Relaxed crystal structures

Ta2AlC (P63/mmc), relaxed in PBEsol:
{"group": "P6_3/mmc", "cell": {"a": 3.067, "c": 13.863}, "sites": [["Ta", "4f", "1/3", "2/3", 0.5899], ["Al", "2c", "1/3", "2/3", 0.25], ["C", "2a", 0, 0, 0]]}
